Relaxed surfaces of ScHf3Si4 (Pm)

Miller indices refer to the conventional cell with roughly a = 5.3 Å, b = 3.7 Å, c = 7.5 Å, beta = 110.0°. A slab's termination, or an adsorbate's site, needn't be the most stable one. Unless it was free, the lattice is the bulk crystal's, which may come from another functional.

A (111) slab (15 Hf, 5 Sc and 20 Si atoms), relaxed in r2SCAN with the first 12 atoms held:
40
Lattice="6.4392 0 0 0.0194 8.3383 0 0 0 26.0604" pbc="T T F"
Si 3.172 1.72 10.92
Si 6.399 5.89 10.919
Si 0.082 4.155 12.603
Si 3.315 8.305 12.594
Hf 5.389 1.675 12.753
Hf 2.193 5.858 12.773
Sc 2.151 2.549 13.302
Hf 5.381 6.705 13.294
Si 1.033 0.074 13.467
Si 4.26 4.244 13.465
Si 4.382 2.508 15.15
Si 1.176 6.658 15.14
Si 1.228 3.22 7.384
Si 4.389 7.451 7.387
Hf 6.424 0.798 7.809
Hf 3.197 4.955 7.808
Si 5.324 3.298 8.126
Si 2.107 7.502 8.14
Sc 6.427 5.786 8.21
Hf 3.22 1.605 8.269
Si 5.437 1.647 10.074
Si 2.223 5.817 10.077
Hf 1.105 3.315 10.185
Hf 4.334 7.511 10.196
Hf 1.071 0.011 10.727
Sc 4.314 4.184 10.725
Hf 3.237 0.034 15.314
Hf 0.04 4.221 15.354
Sc 0.006 0.9 15.882
Hf 3.234 5.059 15.866
Si 2.126 2.566 15.99
Si 5.357 6.74 16.027
Hf 4.355 2.618 17.806
Hf 1.152 6.744 17.78
Si 2.244 0.903 17.915
Si 5.483 5.048 17.941
Hf 1.13 3.413 18.266
Sc 4.372 7.589 18.384
Si 6.4 0.96 18.68
Si 3.154 5.084 18.659

A (012) slab (15 Hf, 5 Sc and 20 Si atoms), relaxed in r2SCAN with the first 12 atoms held:
40
Lattice="5.2623 0 0 -2.5932 10.2037 0 0 0 26.065" pbc="T T F"
Si 4.032 1.004 10.91
Si 0.1 6.12 10.925
Si 2.573 0.041 12.593
Si 3.904 5.143 12.593
Sc 2.633 2.756 12.767
Hf -1.295 7.847 12.756
Hf 0.023 0.698 13.289
Hf 1.375 5.815 13.306
Si 0.1 3.421 13.472
Si 1.439 8.508 13.456
Si 3.904 2.444 15.14
Si -0.02 7.546 15.14
Si 1.24 0.406 7.406
Si 2.545 5.454 7.38
Sc 2.661 8.12 7.681
Hf 1.317 3.026 7.795
Si 4.007 3.667 8.081
Si 0.074 8.8 8.175
Hf 3.954 0.991 8.267
Hf -0.005 6.048 8.271
Si -1.34 7.856 10.037
Si 2.607 2.748 10.067
Hf 1.291 0.349 10.189
Sc 2.631 5.457 10.182
Hf 0.014 3.4 10.719
Hf 1.359 8.523 10.733
Sc 2.658 0.04 15.346
Hf -1.286 5.145 15.322
Hf 1.374 3.111 15.887
Hf 2.7 8.191 15.859
Si 0.091 0.7 15.991
Si 1.413 5.792 15.975
Hf 4.025 2.469 17.806
Sc 0.081 7.586 17.843
Si 0.025 4.848 17.904
Si 1.354 9.983 17.965
Hf 2.697 5.528 18.222
Hf 1.346 0.454 18.272
Si 1.51 3.067 18.674
Si 2.808 8.197 18.679

A (10-1) slab (9 Hf, 3 Sc and 12 Si atoms), relaxed in r2SCAN with the first 8 atoms held:
24
Lattice="3.7109 0 0 0 7.4937 0 0 0 27.6891" pbc="T T F"
Sc 0 0.929 12.417
Hf 0 4.69 12.423
Si 1.855 2.809 13.07
Si 1.855 6.557 13.067
Si 0 2.816 14.634
Si 0 6.545 14.623
Hf 1.855 0.949 15.264
Hf 1.855 4.668 15.272
Sc 0 2.808 7.61
Hf 0 6.552 7.706
Si 1.855 0.922 8.004
Si 1.855 4.691 8.048
Si 0 0.935 9.723
Si 0 4.681 9.742
Hf 1.855 2.821 10.32
Hf 1.855 6.544 10.322
Hf 0 2.806 17.358
Sc 0 6.545 17.362
Si 1.855 0.931 17.971
Si 1.855 4.673 17.982
Si 0 0.936 19.843
Si 0 4.667 19.85
Hf 1.855 2.799 19.987
Hf 1.855 6.55 19.982

A (10-1) slab (9 Hf, 3 Sc and 12 Si atoms), relaxed in r2SCAN with the first 8 atoms held:
24
Lattice="3.7109 0 0 0 7.4937 0 0 0 28.1985" pbc="T T F"
Si 0 0.926 12.417
Si 0 4.691 12.429
Hf 1.855 2.823 13.058
Hf 1.855 6.542 13.066
Sc 0 0.929 15.129
Hf 0 4.69 15.134
Si 1.855 2.809 15.781
Si 1.855 6.557 15.779
Si 0 2.81 7.547
Si 0 6.554 7.556
Hf 1.855 0.925 8.067
Hf 1.855 4.692 8.081
Sc 0 2.811 10.249
Hf 0 6.557 10.265
Si 1.855 0.935 10.821
Si 1.855 4.686 10.834
Si 0 2.819 17.37
Si 0 6.544 17.388
Hf 1.855 0.949 17.95
Hf 1.855 4.67 17.967
Hf 0 2.813 20.082
Sc 0 6.552 20.209
Si 1.855 0.974 20.646
Si 1.855 4.639 20.665

A (21-2) slab (18 Hf, 6 Sc and 24 Si atoms), relaxed in r2SCAN with the first 16 atoms held:
48
Lattice="7.4937 0 0 -1.8743 8.903 0 0 0 25.9538" pbc="T T F"
Hf -0.923 5.211 11.606
Hf 2.796 5.215 11.599
Si 2.81 0.618 11.82
Si 6.556 0.619 11.818
Si 0.929 7.11 12.099
Si 4.694 7.116 12.09
Hf 0.929 2.522 12.305
Sc 4.69 2.525 12.301
Hf 2.796 8.309 13.649
Hf -0.923 8.304 13.656
Si 2.81 3.711 13.869
Si 6.556 3.713 13.867
Si 2.803 1.3 14.149
Si 6.568 1.307 14.139
Hf 0.929 5.616 14.355
Sc 4.69 5.619 14.35
Hf 4.788 7.965 7.641
Si 4.709 3.305 7.723
Hf 0.835 7.97 7.655
Si 0.915 3.331 7.752
Si 0.934 0.942 7.925
Si 4.693 0.884 7.853
Sc 2.82 5.24 8.209
Hf -0.944 5.256 8.265
Hf 2.811 2.111 9.486
Hf 6.561 2.091 9.502
Si 0.947 6.415 9.78
Si 4.671 6.424 9.774
Si 4.693 4.006 10.033
Si 0.932 4 10.054
Sc 2.814 8.341 10.244
Hf -0.944 8.325 10.265
Hf 0.948 2.489 15.708
Hf 4.673 2.504 15.695
Si -0.947 6.81 15.921
Si 2.82 6.827 15.903
Si 2.8 4.404 16.167
Si 6.57 4.379 16.214
Hf 0.928 8.723 16.433
Sc 4.691 8.746 16.476
Hf 0.962 5.601 17.67
Hf 4.657 5.601 17.659
Si 0.98 1.012 18.08
Si 4.641 1.025 18.058
Si -0.917 7.494 18.236
Si 2.792 7.517 18.219
Hf 2.805 2.897 18.325
Sc 6.563 2.86 18.437

A (010) slab (9 Hf, 3 Sc and 12 Si atoms), relaxed in r2SCAN with the first 8 atoms held:
24
Lattice="5.2623 0 0 -2.5932 7.0022 0 0 0 24.2774" pbc="T T F"
Hf 1.298 0.5 11.211
Si 4.032 1.463 11.211
Sc 2.633 4.016 11.211
Si 0.1 4.985 11.211
Si 2.573 2.027 13.066
Hf 0.023 2.984 13.066
Si -1.358 5.528 13.066
Hf 1.375 6.508 13.066
Si 3.897 1.487 7.408
Si -0.061 5.07 7.429
Sc 2.619 4.01 7.528
Hf 1.297 0.51 7.661
Hf 0.004 2.994 9.31
Hf 1.336 6.519 9.322
Si 2.577 2.054 9.353
Si -1.392 5.511 9.357
Si 4.043 1.464 14.907
Si 0.12 4.971 14.912
Hf 1.323 0.492 14.986
Sc 2.659 4.004 14.981
Hf 0.029 2.988 16.622
Hf 1.391 6.496 16.625
Si 2.741 1.952 16.881
Si -1.177 5.472 16.887

A (31-1) slab (21 Hf, 7 Sc and 28 Si atoms), relaxed in r2SCAN with the first 20 atoms held:
56
Lattice="8.3383 0 0 -1.7471 10.4013 0 0 0 25.9645" pbc="T T F"
Si 0.855 4.791 11.172
Si -0.02 9.991 11.175
Si 7.458 3.167 11.636
Si 6.566 8.378 11.638
Hf 6.627 5.718 12.14
Hf 7.514 0.5 12.158
Hf 3.319 5.184 12.23
Sc 2.458 10.377 12.231
Si 2.506 7.717 12.749
Si 3.379 2.515 12.752
Si 1.626 0.902 13.214
Si 0.771 6.092 13.213
Hf 0.828 3.426 13.735
Hf -0.059 8.644 13.716
Sc 5.857 2.901 13.808
Hf 4.971 8.109 13.807
Si 5.905 0.241 14.326
Si 5.031 5.44 14.328
Si 3.277 3.827 14.791
Si 2.423 9.018 14.79
Sc 5.69 1.647 7.67
Hf 4.788 6.868 7.77
Si 4.843 4.202 7.943
Si 3.974 9.38 7.944
Si 3.142 2.514 8.366
Si 2.272 7.694 8.352
Sc 7.413 4.548 9.128
Hf 2.571 5.114 9.123
Hf 1.643 10.327 9.099
Hf 6.487 9.732 9.209
Si 7.555 1.882 9.54
Si 6.676 7.092 9.544
Si 5.787 0.267 10.109
Si 4.945 5.46 10.123
Hf 1.671 2.258 10.623
Hf 4.974 2.818 10.553
Sc 0.8 7.461 10.609
Hf 4.107 8.002 10.557
Hf 3.335 1.167 15.338
Hf 2.473 6.345 15.348
Hf 0.037 0.587 15.406
Sc -0.821 5.782 15.397
Si 7.544 3.12 15.842
Si 6.702 8.316 15.849
Si 5.716 1.49 16.513
Si 4.843 6.703 16.499
Hf 5.113 4.062 16.742
Hf 4.29 9.274 16.737
Hf 1.62 3.5 16.858
Sc 0.789 8.683 16.921
Si 1.838 0.924 17.591
Si 0.966 6.075 17.62
Si -0.728 4.377 18.032
Si -1.589 9.595 18.04
Hf 7.675 1.721 18.189
Hf 6.794 6.928 18.187

A (210) slab (15 Hf, 5 Sc and 20 Si atoms), relaxed in r2SCAN with the first 12 atoms held:
40
Lattice="7.467 0 0 1.8276 8.9127 0 0 0 23.9889" pbc="T T F"
Hf 7.452 2.312 10.325
Hf 4.617 6.782 10.305
Sc 4.679 3.683 11.614
Hf 1.845 8.143 11.609
Si 5.655 1.187 12.017
Si 1.799 3.448 11.968
Si 2.835 5.642 12.019
Si 6.467 7.902 11.971
Hf 2.79 0.959 12.359
Hf 7.452 5.402 12.38
Hf 7.485 2.32 13.664
Sc 4.679 6.774 13.668
Sc 6.395 6.435 7.592
Si 6.424 1.693 7.728
Hf 1.725 1.969 7.706
Si 3.561 6.146 7.744
Si 7.349 3.893 7.786
Si 4.482 8.363 7.799
Hf 4.633 3.765 8.376
Hf 1.848 8.227 8.416
Sc 4.646 0.581 9.464
Hf 1.822 5.026 9.507
Si 6.466 4.813 9.936
Si 7.492 7.022 9.931
Si 1.835 0.358 9.962
Si 2.867 2.567 9.976
Si 4.608 2.051 14.042
Si 5.646 4.277 14.027
Si 1.782 6.524 14.011
Si 2.828 8.734 14.05
Hf 2.819 4.07 14.482
Hf 7.487 8.502 14.509
Hf 7.476 5.342 15.601
Sc 2.842 0.863 15.675
Si 7.592 0.713 16.223
Si 1.048 2.961 16.235
Si 4.784 5.158 16.213
Hf 5.806 2.69 16.275
Hf 2.922 7.111 16.272
Si 5.7 7.369 16.265

A (11-3) slab (15 Hf, 5 Sc and 20 Si atoms), relaxed in r2SCAN with the first 12 atoms held:
40
Lattice="6.4392 0 0 -2.0961 10.3366 0 0 0 23.9854" pbc="T T F"
Hf 0.035 4.694 10.312
Hf -1.027 9.839 10.322
Sc 2.132 2.423 11.609
Hf 1.084 7.581 11.62
Si 4.363 4.237 11.962
Si 2.102 5.102 12.02
Si 3.318 9.393 11.979
Si 1.056 10.272 12.022
Hf 5.369 1.733 12.377
Hf 4.336 6.924 12.367
Sc -0.007 4.654 13.663
Hf -1.055 9.812 13.674
Sc 4.36 8.378 7.604
Hf 5.477 3.213 7.698
Si 0.166 10.111 7.726
Si 0.089 0.758 7.773
Si 1.218 4.949 7.752
Si -0.993 5.88 7.807
Hf 2.102 2.508 8.377
Hf 1.026 7.64 8.425
Sc 4.317 0.203 9.461
Hf 3.245 5.356 9.517
Si 3.174 8.045 9.947
Si 0.066 1.991 9.951
Si 4.218 2.867 9.964
Si -1.009 7.149 9.956
Si 3.299 1.286 14.023
Si 1.015 2.171 14.031
Si 2.265 6.47 14.033
Si -0.023 7.338 14.052
Hf 3.191 3.949 14.488
Hf 2.177 9.149 14.502
Hf 5.4 1.663 15.602
Sc 4.362 6.826 15.676
Si 1.021 3.393 16.213
Si 0.001 8.599 16.225
Si 4.235 9.587 16.249
Hf 2.066 0.934 16.286
Si 5.257 4.355 16.256
Hf 0.97 6.081 16.274

A (21-4) slab (21 Hf, 7 Sc and 28 Si atoms), relaxed in r2SCAN with the first 20 atoms held:
56
Lattice="9.0981 0 0 -4.5107 9.5338 0 0 0 25.9604" pbc="T T F"
Si 2.245 3.243 11.177
Si -0.009 8.011 11.179
Si 4.602 2.923 11.631
Si 2.349 7.676 11.648
Hf 3.825 5.475 12.15
Hf 6.071 0.682 12.155
Sc -0.005 2.156 12.229
Hf -2.26 6.912 12.24
Si -0.783 4.699 12.754
Si -3.036 9.468 12.755
Si 1.574 4.379 13.207
Si -0.679 9.133 13.224
Hf 3.043 2.139 13.731
Hf 0.798 6.932 13.726
Sc 6.066 3.613 13.806
Hf 3.811 8.369 13.816
Si 7.545 1.391 14.332
Si 5.288 6.156 14.33
Si 0.805 1.056 14.8
Si -1.453 5.836 14.784
Sc 4.649 7.427 7.675
Hf 6.946 2.698 7.769
Si 8.412 0.48 7.926
Si 6.159 5.223 7.947
Si 1.661 0.051 8.346
Si -0.574 4.822 8.38
Hf 0.686 2.554 9.092
Hf -1.6 7.296 9.14
Sc 1.593 8.835 9.13
Hf 3.894 4.069 9.208
Si 5.258 1.804 9.533
Si 2.994 6.558 9.558
Si 7.626 1.463 10.116
Si 5.353 6.231 10.121
Hf 6.847 4.045 10.549
Sc 3.028 0.701 10.601
Hf 0.759 5.461 10.639
Hf 4.577 8.779 10.562
Hf 0.02 3.593 15.334
Hf 5.32 0.254 15.411
Sc 3.048 5.025 15.402
Hf -2.224 8.392 15.358
Si 4.54 2.809 15.838
Si 2.289 7.571 15.86
Si 6.993 2.53 16.531
Si 4.718 7.297 16.498
Hf 5.973 4.962 16.733
Hf 8.254 0.211 16.752
Hf 2.345 1.742 16.862
Sc 0.083 6.489 16.92
Si 1.403 4.233 17.616
Si -0.853 9.052 17.604
Si 3.764 3.803 18.029
Si 1.518 8.597 18.049
Hf 5.248 1.605 18.193
Hf 2.988 6.364 18.193

A (100) slab (9 Hf, 3 Sc and 12 Si atoms), relaxed in r2SCAN with the first 8 atoms held:
24
Lattice="3.7109 0 0 0 7.467 0 0 0 28.5123" pbc="T T F"
Si 1.855 1.812 12.435
Hf 1.855 4.677 12.846
Hf 0 7.449 13.179
Si 0 2.827 13.614
Si 1.855 6.46 14.905
Hf 1.855 1.842 15.338
Sc 0 4.615 15.652
Si 0 0.029 16.078
Si 1.855 0.098 7.379
Hf 1.855 2.877 7.97
Hf 0 5.611 8.28
Si 0 1.002 8.617
Si 1.855 4.633 9.97
Hf 1.855 0.016 10.371
Sc 0 2.785 10.699
Si 0 5.683 11.148
Si 1.855 3.627 17.362
Hf 1.855 6.507 17.803
Hf 0 1.808 18.12
Si 0 4.669 18.566
Si 1.855 0.812 19.875
Hf 1.855 3.629 20.193
Sc 0 6.409 20.631
Si 0 1.741 21.098
